Relaxed structures: P-6m2 WC(10-10) on Immm LiC(011)

8 cells of WC(10-10) on 5 of LiC(011), with [1-21-3] along [11-1]; the film is strained by +0.0% and −2.3% in the plane and +0.7% along its normal. The learned potential PET-MAD placed the film on the substrate, for up to three pairs of terminations. DFT then relaxed up to 6 Å on each side of the interface, with the rest of the substrate held and the rest of the film rigid, and the same atoms of each slab alone.

The interface (100 C, 60 Li and 40 W atoms), relaxed in r2SCAN+rVV10:
200
Lattice="1.7909 3.5901 0 -14.3271 7.1802 0 0 0 46.08" pbc="T T F"
Li -0.001 1.251 6.655
Li -8.955 4.841 6.655
Li -5.373 4.841 6.655
Li -1.791 4.841 6.655
Li -10.746 8.431 6.655
C -3.583 3.341 7.034
C -0.001 3.341 7.034
C -12.538 6.932 7.034
C -8.956 6.932 7.034
C -5.374 6.931 7.034
C -7.163 4.223 7.917
C -3.581 4.223 7.917
C 0.001 4.223 7.917
C -12.535 7.813 7.917
C -8.954 7.813 7.917
Li -5.369 2.765 8.396
Li -1.788 2.765 8.396
Li -10.742 6.355 8.396
Li -7.16 6.355 8.396
Li -12.533 9.945 8.396
Li -7.165 4.46 10.108
Li -3.583 4.46 10.108
Li -0.002 4.46 10.108
Li -12.538 8.05 10.108
Li -8.956 8.05 10.108
C -5.376 3.019 10.587
C -1.795 3.019 10.587
C -10.749 6.609 10.587
C -7.167 6.609 10.587
C -12.54 10.199 10.587
C 0 0.268 11.511
C -5.373 3.858 11.511
C -1.791 3.858 11.511
C -10.745 7.448 11.511
C -7.164 7.448 11.511
Li -3.582 2.406 11.978
Li 0 2.406 11.978
Li -8.954 5.997 11.978
Li -5.373 5.997 11.978
Li -10.745 9.587 11.978
Li 0 0.515 13.686
Li -5.373 4.105 13.686
Li -1.791 4.105 13.686
Li -10.745 7.695 13.686
Li -7.164 7.695 13.686
C -3.582 2.654 14.153
C 0 2.654 14.153
C -8.954 6.244 14.153
C -5.373 6.244 14.153
C -10.745 9.834 14.153
C -3.582 3.493 15.082
C 0 3.493 15.082
C -12.536 7.083 15.082
C -8.954 7.083 15.082
C -5.373 7.083 15.082
Li -1.791 2.041 15.549
Li -10.745 5.632 15.549
Li -7.164 5.631 15.549
Li -3.582 5.631 15.549
Li -12.536 9.222 15.549
Li -7.164 3.74 17.258
Li -3.582 3.74 17.258
Li 0 3.74 17.258
Li -12.536 7.33 17.258
Li -8.954 7.33 17.258
C -1.791 2.288 17.725
C -10.745 5.878 17.725
C -7.164 5.878 17.725
C -3.582 5.878 17.725
C -12.536 9.469 17.725
C -5.373 3.127 18.654
C -1.791 3.127 18.654
C -10.745 6.718 18.654
C -7.164 6.717 18.654
C -12.536 10.308 18.654
Li 0 1.676 19.121
Li -8.954 5.266 19.121
Li -5.373 5.266 19.121
Li -1.791 5.266 19.121
Li -10.745 8.856 19.121
Li -5.373 3.374 20.829
Li -1.791 3.374 20.829
Li -10.745 6.965 20.829
Li -7.164 6.965 20.829
Li -12.536 10.555 20.829
C -3.582 1.923 21.296
C 0 1.923 21.296
C -8.954 5.513 21.296
C -5.373 5.513 21.296
C -10.745 9.104 21.296
C -3.577 2.758 22.228
C 0.007 2.754 22.23
C -12.537 6.331 22.242
C -8.964 6.336 22.238
C -5.373 6.344 22.23
Li -1.786 1.306 22.707
Li -7.163 4.894 22.703
Li -3.574 4.91 22.712
Li -12.542 8.477 22.713
Li -8.959 8.486 22.723
Li -3.568 3.039 24.42
Li 0.014 2.996 24.412
Li -12.554 6.568 24.422
Li -8.973 6.584 24.428
Li -5.36 6.583 24.406
C -1.759 1.512 24.902
C -7.172 5.087 24.9
C -3.567 5.156 24.924
C -12.546 8.676 24.923
C -8.969 8.698 24.959
C -1.77 2.472 25.706
C -7.17 6.033 25.72
C -10.765 6.026 25.815
C -3.553 6.087 25.764
C -12.572 9.581 25.789
Li -1.723 4.547 26.209
Li -7.165 8.058 26.245
Li 0.001 0.889 26.285
Li -5.352 4.561 26.292
Li -10.8 8.119 26.3
C -13.965 7.85 28.546
C -3.239 2.428 28.6
C -0.56 3.364 28.601
C -6.818 4.252 28.556
C -4.138 5.116 28.562
C -10.362 6.041 28.604
C -7.704 6.965 28.583
C -11.242 8.717 28.555
W -1.433 1.544 29.228
W -5.009 3.356 29.21
W -2.326 4.252 29.239
W -8.596 5.135 29.236
W -5.902 6.038 29.207
W -12.186 6.945 29.214
W -9.497 7.837 29.243
W -13.082 9.626 29.173
C -0.082 2.004 30.912
C -3.68 3.793 30.933
C -0.983 4.694 30.941
C -7.248 5.596 30.934
C -4.572 6.487 30.92
C -10.841 7.386 30.931
C -8.147 8.286 30.944
C -11.732 10.08 30.907
W -1.879 2.899 31.776
W 0.809 3.799 31.764
W -5.463 4.692 31.769
W -2.777 5.586 31.775
W -9.044 6.491 31.78
W -6.355 7.39 31.776
W -12.629 8.286 31.763
W -9.945 9.183 31.773
C -3.224 2.45 33.456
C -0.538 3.347 33.456
C -6.806 4.245 33.456
C -4.12 5.142 33.456
C -10.388 6.04 33.456
C -7.701 6.938 33.456
C -13.969 7.835 33.456
C -11.283 8.732 33.456
W -1.433 1.554 34.308
W -5.015 3.349 34.308
W -2.328 4.247 34.308
W -8.597 5.144 34.308
W -5.91 6.042 34.308
W -12.178 6.939 34.308
W -9.492 7.837 34.308
W -13.074 9.632 34.308
C -0.094 2.001 35.987
C -3.676 3.796 35.987
C -0.99 4.693 35.987
C -7.258 5.591 35.987
C -4.572 6.488 35.987
C -10.84 7.386 35.987
C -8.153 8.283 35.987
C -11.735 10.078 35.987
W -1.882 2.9 36.852
W 0.804 3.797 36.852
W -5.464 4.695 36.852
W -2.777 5.592 36.852
W -9.045 6.49 36.852
W -6.359 7.387 36.852
W -12.627 8.285 36.852
W -9.941 9.182 36.852
C -3.226 2.449 38.556
C -0.54 3.347 38.556
C -6.808 4.244 38.556
C -4.122 5.142 38.556
C -10.39 6.039 38.556
C -7.703 6.937 38.556
C -13.972 7.834 38.556
C -11.285 8.732 38.556
W -1.434 1.553 39.309
W -5.016 3.348 39.309
W -2.329 4.245 39.309
W -8.597 5.143 39.309
W -5.911 6.04 39.309
W -12.179 6.938 39.309
W -9.493 7.835 39.309
W -13.075 9.63 39.309

The strained slab of P-6m2 WC(10-10) alone (40 C and 40 W atoms), relaxed in r2SCAN+rVV10:
80
Lattice="1.7909 3.5901 0 -14.3271 7.1802 0 0 0 24" pbc="T T F"
C -3.223 2.452 6.643
C -0.537 3.349 6.643
C -6.805 4.247 6.643
C -4.118 5.144 6.643
C -10.387 6.042 6.643
C -7.7 6.939 6.643
C -13.968 7.837 6.643
C -11.282 8.734 6.643
W -1.432 1.554 7.266
W -5.014 3.349 7.266
W -2.328 4.247 7.266
W -8.596 5.144 7.266
W -5.909 6.042 7.266
W -12.177 6.939 7.266
W -9.491 7.837 7.266
W -13.073 9.632 7.266
C -0.089 2.002 8.98
C -3.671 3.798 8.98
C -0.984 4.695 8.98
C -7.252 5.593 8.98
C -4.566 6.49 8.98
C -10.834 7.388 8.98
C -8.148 8.285 8.98
C -11.73 10.08 8.98
W -1.88 2.9 9.82
W 0.806 3.798 9.82
W -5.462 4.695 9.82
W -2.775 5.593 9.82
W -9.043 6.49 9.82
W -6.357 7.388 9.82
W -12.625 8.285 9.82
W -9.939 9.183 9.82
C -3.223 2.451 11.504
C -0.537 3.348 11.504
C -6.805 4.246 11.504
C -4.119 5.143 11.504
C -10.387 6.041 11.504
C -7.7 6.938 11.504
C -13.968 7.836 11.504
C -11.282 8.733 11.504
W -1.432 1.555 12.356
W -5.014 3.35 12.356
W -2.328 4.247 12.356
W -8.596 5.145 12.356
W -5.909 6.043 12.356
W -12.177 6.94 12.356
W -9.491 7.838 12.356
W -13.073 9.633 12.356
C -0.093 2.002 14.035
C -3.675 3.797 14.035
C -0.989 4.694 14.035
C -7.257 5.592 14.035
C -4.571 6.489 14.035
C -10.839 7.387 14.035
C -8.152 8.284 14.035
C -11.734 10.079 14.035
W -1.881 2.901 14.9
W 0.805 3.798 14.9
W -5.463 4.696 14.9
W -2.776 5.593 14.9
W -9.044 6.491 14.9
W -6.358 7.388 14.9
W -12.626 8.286 14.9
W -9.94 9.183 14.9
C -3.225 2.45 16.604
C -0.539 3.348 16.604
C -6.807 4.245 16.604
C -4.121 5.143 16.604
C -10.389 6.04 16.604
C -7.702 6.938 16.604
C -13.971 7.835 16.604
C -11.284 8.733 16.604
W -1.433 1.554 17.357
W -5.015 3.349 17.357
W -2.328 4.246 17.357
W -8.597 5.144 17.357
W -5.91 6.041 17.357
W -12.178 6.939 17.357
W -9.492 7.836 17.357
W -13.074 9.631 17.357
